Relaxed structures from a DFT study of the etch step (*Si)2(*SiF)SiF + H(g) → (*Si)2SiHF + *SiF• (H• breaking the Si-Si dimer bond) on Si(100)-(2×1), with one F on each dimer atom

They can include metastable forms and reference structures, such as a clean host or a free molecule. Learned potentials proposed many of the starting structures, and made any amorphous part.

A slab (F8H17Si56, net moment 1 μB), relaxed in r2SCAN+rVV10 with the first 32 atoms held:
81
Lattice="10.8715 0 0 0 10.8715 0 0 0 25" pbc="T T F"
H 0.806 0.806 6.004
H 6.24 0.804 6
H 1.912 1.912 6.004
H 7.35 1.914 6
H 3.523 3.523 6.004
H 8.957 3.522 6
H 4.63 4.63 6.004
H 10.068 4.632 6
H 0.804 6.24 6
H 6.241 6.241 6.004
H 1.914 7.35 6
H 7.348 7.348 6.004
H 3.522 8.957 6
H 8.959 8.959 6.004
H 4.632 10.068 6
H 10.066 10.066 6.004
Si 0 0 6.927
Si 5.436 0 6.927
Si 2.718 2.718 6.927
Si 8.154 2.718 6.927
Si 0 5.436 6.927
Si 5.436 5.436 6.927
Si 2.718 8.154 6.927
Si 8.154 8.154 6.927
Si 4.077 1.359 8.286
Si 9.513 1.359 8.286
Si 1.359 4.077 8.286
Si 6.795 4.077 8.286
Si 4.077 6.795 8.286
Si 9.513 6.795 8.286
Si 1.359 9.513 8.286
Si 6.795 9.513 8.286
Si 8.134 0.019 9.644
Si 5.453 2.699 9.644
Si 10.854 2.736 9.643
Si 8.175 5.416 9.64
Si 2.699 5.453 9.644
Si 0.019 8.134 9.644
Si 5.416 8.175 9.64
Si 2.736 10.854 9.643
Si 1.357 1.357 10.938
Si 4.078 4.078 10.937
Si 6.799 6.799 10.922
Si 9.513 9.513 10.933
Si 6.794 1.362 11.067
Si 9.51 4.073 11.066
Si 1.361 6.794 11.067
Si 4.073 9.51 11.065
Si 5.444 5.444 12.246
Si 2.722 2.721 12.27
Si 8.152 8.152 12.256
Si 10.869 10.869 12.263
Si 8.149 2.719 12.463
Si 10.867 5.437 12.453
Si 2.719 8.149 12.462
Si 5.437 10.866 12.453
Si 9.552 1.293 13.73
Si 4 1.38 13.724
Si 1.381 4 13.724
Si 6.733 4.152 13.721
Si 4.153 6.734 13.72
Si 9.449 6.844 13.727
Si 6.844 9.449 13.726
Si 1.292 9.551 13.73
Si 2.196 0.482 14.935
Si 0.483 2.196 14.936
Si 4.931 3.162 14.931
Si 3.163 4.933 14.929
Si 7.649 5.94 14.94
Si 5.94 7.65 14.94
Si 10.357 8.646 14.931
Si 8.646 10.358 14.931
H 3.348 3.345 15.631
F 2.594 0.108 16.441
F 0.109 2.593 16.441
F 5.521 2.843 16.384
F 2.844 5.52 16.383
F 8.046 5.543 16.439
F 5.542 8.047 16.439
F 10.748 8.257 16.434
F 8.257 10.748 16.434

A slab (F8H17Si56, net moment 1 μB), relaxed in r2SCAN+rVV10 with the first 32 atoms held:
81
Lattice="10.8715 0 0 0 10.8715 0 0 0 25" pbc="T T F"
H 0.806 0.806 6.004
H 6.24 0.804 6
H 1.912 1.912 6.004
H 7.35 1.914 6
H 3.523 3.523 6.004
H 8.957 3.522 6
H 4.63 4.63 6.004
H 10.068 4.632 6
H 0.804 6.24 6
H 6.241 6.241 6.004
H 1.914 7.35 6
H 7.348 7.348 6.004
H 3.522 8.957 6
H 8.959 8.959 6.004
H 4.632 10.068 6
H 10.066 10.066 6.004
Si 0 0 6.927
Si 5.436 0 6.927
Si 2.718 2.718 6.927
Si 8.154 2.718 6.927
Si 0 5.436 6.927
Si 5.436 5.436 6.927
Si 2.718 8.154 6.927
Si 8.154 8.154 6.927
Si 4.077 1.359 8.286
Si 9.513 1.359 8.286
Si 1.359 4.077 8.286
Si 6.795 4.077 8.286
Si 4.077 6.795 8.286
Si 9.513 6.795 8.286
Si 1.359 9.513 8.286
Si 6.795 9.513 8.286
Si 8.135 0.019 9.643
Si 5.456 2.698 9.643
Si 10.851 2.738 9.643
Si 8.173 5.416 9.643
Si 2.698 5.456 9.643
Si 0.02 8.134 9.643
Si 5.416 8.174 9.643
Si 2.737 10.852 9.643
Si 1.358 1.358 10.93
Si 4.078 4.077 10.93
Si 6.795 6.795 10.931
Si 9.513 9.512 10.931
Si 6.795 1.359 11.069
Si 9.512 4.077 11.069
Si 1.359 6.795 11.068
Si 4.077 9.513 11.069
Si 0.001 0 12.259
Si 2.718 2.717 12.256
Si 5.436 5.435 12.257
Si 8.154 8.153 12.259
Si 5.436 0 12.46
Si 8.153 2.718 12.461
Si 0 5.436 12.46
Si 2.718 8.154 12.46
Si 9.568 1.303 13.728
Si 4.021 1.415 13.727
Si 1.415 4.021 13.725
Si 6.739 4.133 13.729
Si 4.133 6.739 13.726
Si 9.458 6.85 13.728
Si 6.85 9.457 13.728
Si 1.304 9.567 13.729
Si 2.215 0.503 14.93
Si 0.503 2.216 14.93
Si 4.932 3.221 14.933
Si 3.218 4.935 14.93
Si 7.651 5.939 14.931
Si 5.939 7.651 14.931
Si 10.369 8.656 14.933
Si 8.657 10.369 14.93
F 2.606 0.115 16.434
F 0.116 2.607 16.434
F 5.327 2.82 16.432
F 2.814 5.333 16.428
F 8.043 5.548 16.434
F 5.547 8.04 16.435
F 10.757 8.269 16.437
F 8.268 10.759 16.434
H 4.474 4.498 18.654

A slab (F8H17Si56, net moment 1 μB), relaxed in r2SCAN+rVV10 with the first 32 atoms held:
81
Lattice="10.8715 0 0 0 10.8715 0 0 0 22.5" pbc="T T F"
H 0.806 0.806 6.004
H 6.24 0.804 6
H 1.912 1.912 6.004
H 7.35 1.914 6
H 3.523 3.523 6.004
H 8.957 3.522 6
H 4.63 4.63 6.004
H 10.068 4.632 6
H 0.804 6.24 6
H 6.241 6.241 6.004
H 1.914 7.35 6
H 7.348 7.348 6.004
H 3.522 8.957 6
H 8.959 8.959 6.004
H 4.632 10.068 6
H 10.066 10.066 6.004
Si 0 0 6.927
Si 5.436 0 6.927
Si 2.718 2.718 6.927
Si 8.154 2.718 6.927
Si 0 5.436 6.927
Si 5.436 5.436 6.927
Si 2.718 8.154 6.927
Si 8.154 8.154 6.927
Si 4.077 1.359 8.286
Si 9.513 1.359 8.286
Si 1.359 4.077 8.286
Si 6.795 4.077 8.286
Si 4.077 6.795 8.286
Si 9.513 6.795 8.286
Si 1.359 9.513 8.286
Si 6.795 9.513 8.286
Si 8.136 0.018 9.645
Si 5.457 2.697 9.642
Si 10.859 2.735 9.641
Si 8.164 5.422 9.641
Si 2.696 5.458 9.646
Si 0.021 8.133 9.646
Si 5.418 8.166 9.64
Si 2.732 10.861 9.641
Si 1.366 1.37 10.948
Si 4.078 4.075 10.928
Si 6.783 6.787 10.948
Si 9.514 9.511 10.936
Si 9.517 4.085 11.044
Si 4.069 9.508 11.044
Si 6.795 1.359 11.068
Si 1.359 6.795 11.078
Si 2.735 2.735 12.279
Si 5.419 5.418 12.279
Si 8.155 8.146 12.264
Si 0.008 10.87 12.264
Si 8.177 2.722 12.435
Si 5.432 10.848 12.435
Si 10.861 5.427 12.456
Si 2.726 8.164 12.456
Si 9.569 1.309 13.719
Si 4.01 1.37 13.713
Si 1.408 4.019 13.731
Si 6.784 4.144 13.713
Si 4.134 6.746 13.731
Si 9.466 6.855 13.741
Si 6.844 9.456 13.719
Si 1.298 9.56 13.741
Si 2.2 0.496 14.942
Si 0.494 2.216 14.936
Si 5.134 3.02 14.908
Si 7.658 5.954 14.942
Si 5.937 7.66 14.936
Si 10.348 8.677 14.948
Si 8.64 10.385 14.912
Si 2.665 5.489 15.069
F 1.573 6.58 15.564
H 3.248 4.905 16.303
F 2.604 0.125 16.448
F 0.11 2.612 16.441
F 5.576 2.577 16.379
F 8.028 5.55 16.448
F 5.541 8.044 16.441
F 8.243 10.782 16.413
F 10.641 8.384 16.492

A slab (F8H17Si56, net moment 1 μB), relaxed in r2SCAN+rVV10 with the first 32 atoms held:
81
Lattice="10.8715 0 0 0 10.8715 0 0 0 25" pbc="T T F"
H 0.806 0.806 6.004
H 6.24 0.804 6
H 1.912 1.912 6.004
H 7.35 1.914 6
H 3.523 3.523 6.004
H 8.958 3.522 6
H 4.63 4.63 6.004
H 10.068 4.632 6
H 0.804 6.24 6
H 6.241 6.241 6.004
H 7.348 7.348 6.004
H 1.914 7.35 6
H 3.522 8.958 6
H 8.959 8.959 6.004
H 4.632 10.068 6
H 10.066 10.066 6.004
Si 0 0 6.927
Si 5.436 0 6.927
Si 2.718 2.718 6.927
Si 8.154 2.718 6.927
Si 0 5.436 6.927
Si 5.436 5.436 6.927
Si 2.718 8.154 6.927
Si 8.154 8.154 6.927
Si 4.077 1.359 8.286
Si 9.513 1.359 8.286
Si 1.359 4.077 8.286
Si 6.795 4.077 8.286
Si 4.077 6.795 8.286
Si 9.513 6.795 8.286
Si 1.359 9.513 8.286
Si 6.795 9.513 8.286
Si 8.136 0.018 9.645
Si 5.457 2.697 9.642
Si 10.859 2.736 9.64
Si 8.164 5.422 9.641
Si 2.696 5.458 9.645
Si 0.021 8.133 9.646
Si 5.418 8.166 9.64
Si 2.732 10.861 9.641
Si 1.367 1.371 10.947
Si 4.078 4.076 10.927
Si 6.783 6.787 10.947
Si 9.514 9.511 10.936
Si 9.517 4.085 11.044
Si 4.069 9.509 11.044
Si 6.795 1.359 11.068
Si 1.359 6.795 11.078
Si 2.735 2.735 12.278
Si 5.419 5.419 12.278
Si 8.155 8.146 12.263
Si 0.008 10.87 12.263
Si 8.177 2.723 12.435
Si 5.431 10.849 12.435
Si 10.861 5.427 12.456
Si 2.727 8.165 12.456
Si 9.569 1.31 13.718
Si 4.01 1.371 13.712
Si 1.409 4.019 13.73
Si 6.783 4.145 13.712
Si 4.135 6.745 13.73
Si 9.466 6.856 13.741
Si 6.844 9.456 13.718
Si 1.298 9.56 13.741
Si 2.2 0.497 14.942
Si 0.494 2.217 14.935
Si 5.133 3.022 14.906
Si 7.658 5.954 14.942
Si 5.937 7.66 14.936
Si 10.348 8.677 14.947
Si 8.64 10.385 14.912
Si 2.667 5.487 15.068
F 1.576 6.578 15.566
H 3.252 4.902 16.301
F 2.604 0.126 16.447
F 0.11 2.613 16.44
F 5.57 2.585 16.38
F 8.029 5.549 16.447
F 5.54 8.043 16.441
F 8.243 10.783 16.412
F 10.642 8.384 16.491

A slab (F8H17Si56), relaxed in r2SCAN+rVV10 with the first 32 atoms held:
81
Lattice="10.8715 0 0 0 10.8715 0 0 0 25" pbc="T T F"
H 0.806 0.806 6.004
H 6.24 0.804 6
H 1.912 1.912 6.004
H 7.35 1.914 6
H 3.523 3.523 6.004
H 8.957 3.522 6
H 4.63 4.63 6.004
H 10.068 4.632 6
H 0.804 6.24 6
H 6.241 6.241 6.004
H 1.914 7.35 6
H 7.348 7.348 6.004
H 3.522 8.957 6
H 8.959 8.959 6.004
H 4.632 10.068 6
H 10.066 10.066 6.004
Si 0 0 6.927
Si 5.436 0 6.927
Si 2.718 2.718 6.927
Si 8.154 2.718 6.927
Si 0 5.436 6.927
Si 5.436 5.436 6.927
Si 2.718 8.154 6.927
Si 8.154 8.154 6.927
Si 4.077 1.359 8.286
Si 9.513 1.359 8.286
Si 1.359 4.077 8.286
Si 6.795 4.077 8.286
Si 4.077 6.795 8.286
Si 9.513 6.795 8.286
Si 1.359 9.513 8.286
Si 6.795 9.513 8.286
Si 8.136 0.017 9.642
Si 5.457 2.697 9.639
Si 10.861 2.733 9.638
Si 8.165 5.42 9.639
Si 2.696 5.457 9.64
Si 0.017 8.137 9.642
Si 5.42 8.165 9.638
Si 2.733 10.861 9.639
Si 1.368 1.369 10.943
Si 4.077 4.076 10.92
Si 6.784 6.786 10.943
Si 9.512 9.513 10.937
Si 9.514 4.076 11.044
Si 4.078 9.511 11.044
Si 6.794 1.359 11.066
Si 1.358 6.795 11.067
Si 0.002 0.007 12.251
Si 2.727 2.732 12.252
Si 5.422 5.426 12.252
Si 8.146 8.151 12.251
Si 8.172 2.712 12.436
Si 10.855 5.441 12.438
Si 2.712 8.17 12.438
Si 5.442 10.854 12.436
Si 9.571 1.299 13.721
Si 3.982 1.358 13.691
Si 1.37 3.993 13.697
Si 6.795 4.171 13.691
Si 4.161 6.784 13.697
Si 9.452 6.858 13.715
Si 6.855 9.454 13.721
Si 1.296 9.573 13.716
Si 2.186 0.497 14.924
Si 0.495 2.2 14.922
Si 5.268 2.885 14.866
Si 2.853 5.301 14.913
Si 7.657 5.967 14.924
Si 5.953 7.659 14.922
Si 10.366 8.659 14.904
Si 8.658 10.368 14.912
F 4.088 4.066 15.499
F 5.786 2.368 16.271
H 2.415 5.739 16.258
F 2.617 0.1 16.419
F 0.104 2.633 16.418
F 8.053 5.537 16.419
F 5.521 8.05 16.418
F 10.775 8.25 16.403
F 8.265 10.76 16.417

A slab (F8H17Si56), relaxed in r2SCAN+rVV10 with the first 32 atoms held:
81
Lattice="10.8715 0 0 0 10.8715 0 0 0 25" pbc="T T F"
H 0.806 0.806 6.004
H 6.24 0.804 6
H 1.912 1.912 6.004
H 7.35 1.914 6
H 3.523 3.523 6.004
H 8.957 3.522 6
H 4.63 4.63 6.004
H 10.068 4.632 6
H 0.804 6.24 6
H 6.241 6.241 6.004
H 1.914 7.35 6
H 7.348 7.348 6.004
H 3.522 8.957 6
H 8.959 8.959 6.004
H 4.632 10.068 6
H 10.066 10.066 6.004
Si 0 0 6.927
Si 5.436 0 6.927
Si 2.718 2.718 6.927
Si 8.154 2.718 6.927
Si 0 5.436 6.927
Si 5.436 5.436 6.927
Si 2.718 8.154 6.927
Si 8.154 8.154 6.927
Si 4.077 1.359 8.286
Si 9.513 1.359 8.286
Si 1.359 4.077 8.286
Si 6.795 4.077 8.286
Si 4.077 6.795 8.286
Si 9.513 6.795 8.286
Si 1.359 9.513 8.286
Si 6.795 9.513 8.286
Si 8.135 0.018 9.642
Si 5.457 2.697 9.64
Si 10.863 2.733 9.638
Si 8.162 5.421 9.638
Si 2.697 5.457 9.64
Si 0.018 8.135 9.642
Si 5.421 8.162 9.638
Si 2.733 10.863 9.638
Si 4.077 4.077 10.925
Si 9.513 9.513 10.935
Si 1.367 1.367 10.951
Si 9.513 4.077 11.04
Si 6.787 6.787 10.951
Si 4.077 9.512 11.04
Si 6.794 1.359 11.068
Si 1.359 6.794 11.068
Si 0.003 0.003 12.255
Si 2.734 2.734 12.267
Si 5.42 5.419 12.267
Si 8.151 8.151 12.255
Si 8.177 2.712 12.435
Si 10.848 5.441 12.435
Si 2.713 8.177 12.435
Si 5.441 10.847 12.435
Si 9.57 1.297 13.722
Si 3.994 1.35 13.698
Si 1.35 3.993 13.698
Si 6.803 4.159 13.698
Si 4.159 6.803 13.699
Si 9.455 6.856 13.722
Si 6.856 9.454 13.722
Si 1.297 9.569 13.722
Si 2.194 0.489 14.934
Si 0.489 2.193 14.934
Si 5.25 2.903 14.887
Si 2.904 5.249 14.885
Si 7.664 5.959 14.934
Si 5.96 7.663 14.935
Si 10.367 8.657 14.919
Si 8.657 10.367 14.918
H 4.078 4.074 15.199
F 5.714 2.439 16.336
F 2.445 5.708 16.338
F 2.614 0.105 16.433
F 0.105 2.613 16.433
F 8.049 5.54 16.433
F 5.541 8.049 16.433
F 10.762 8.263 16.422
F 8.263 10.762 16.421
